Relaxed crystal structures

InAsSe (Pbam), relaxed in r2SCAN:
{"group": "Pbam", "cell": {"a": 16.379, "b": 10.769, "c": 3.87}, "sites": [["In", "4g", 0.1243, 0.3987, 0], ["In", "4h", 0.255, 0.1814, 0.5], ["As", "4g", 0.0387, 0.1927, 0], ["As", "4h", 0.1064, 0.0808, 0.5], ["Se", "4g", 0.2822, 0.3434, 0], ["Se", "4h", 0.1038, 0.5616, 0.5]]}

LaAgZnAs2 (P3m1), relaxed in r2SCAN:
{"group": "P3m1", "cell": {"a": 4.332, "c": 7.014}, "sites": [["La", "1a", 0, 0, 0], ["Ag", "1b", "1/3", "2/3", 0.3516], ["Zn", "1c", "2/3", "1/3", 0.6081], ["As", "1b", "1/3", "2/3", 0.7358], ["As", "1c", "2/3", "1/3", 0.2399]]}

LaAgZnAs2 (P2/m), relaxed in r2SCAN:
{"group": "P2/m", "cell": {"a": 7.53, "b": 4.309, "c": 6.993, "beta": 90.16}, "sites": [["La", "1a", 0, 0, 0], ["La", "1e", 0.5, 0.5, 0], ["Ag", "2m", 0.3416, 0, 0.3617], ["Zn", "2n", 0.833, 0.5, 0.3722], ["As", "2m", 0.3237, 0, 0.7523], ["As", "2n", 0.8431, 0.5, 0.7395]]}

LaAgZnAs2 (P21/m), relaxed in r2SCAN:
{"group": "P2_1/m", "cell": {"a": 7.512, "b": 4.322, "c": 7, "beta": 89.57}, "sites": [["La", "2e", 0.2548, 0.25, -0.0102], ["Ag", "2e", 0.5749, 0.25, 0.3694], ["Zn", "2e", 0.9047, 0.25, 0.6338], ["As", "2e", 0.5943, 0.25, 0.7608], ["As", "2e", 0.9277, 0.25, 0.2673]]}

Mg2ZnAs2 (P21/m), relaxed in r2SCAN:
{"group": "P2_1/m", "cell": {"a": 7.446, "b": 4.075, "c": 6.733, "beta": 93.46}, "sites": [["Mg", "2e", 0.2182, 0.25, 0.032], ["Mg", "2e", 0.5839, 0.25, 0.352], ["Zn", "2e", 0.9202, 0.25, 0.6212], ["As", "2e", 0.6141, 0.25, 0.7573], ["As", "2e", 0.9112, 0.25, 0.2371]]}

CaMgZnAs2 (P21/m), no spin, relaxed in r2SCAN:
{"group": "P2_1/m", "cell": {"a": 7.375, "b": 4.232, "c": 7.045, "beta": 90.49}, "sites": [["Ca", "2e", 0.2451, 0.25, 0.003], ["Mg", "2e", 0.5877, 0.25, 0.3698], ["Zn", "2e", 0.9143, 0.25, 0.6325], ["As", "2e", 0.5876, 0.25, 0.7495], ["As", "2e", 0.9241, 0.25, 0.2602]]}
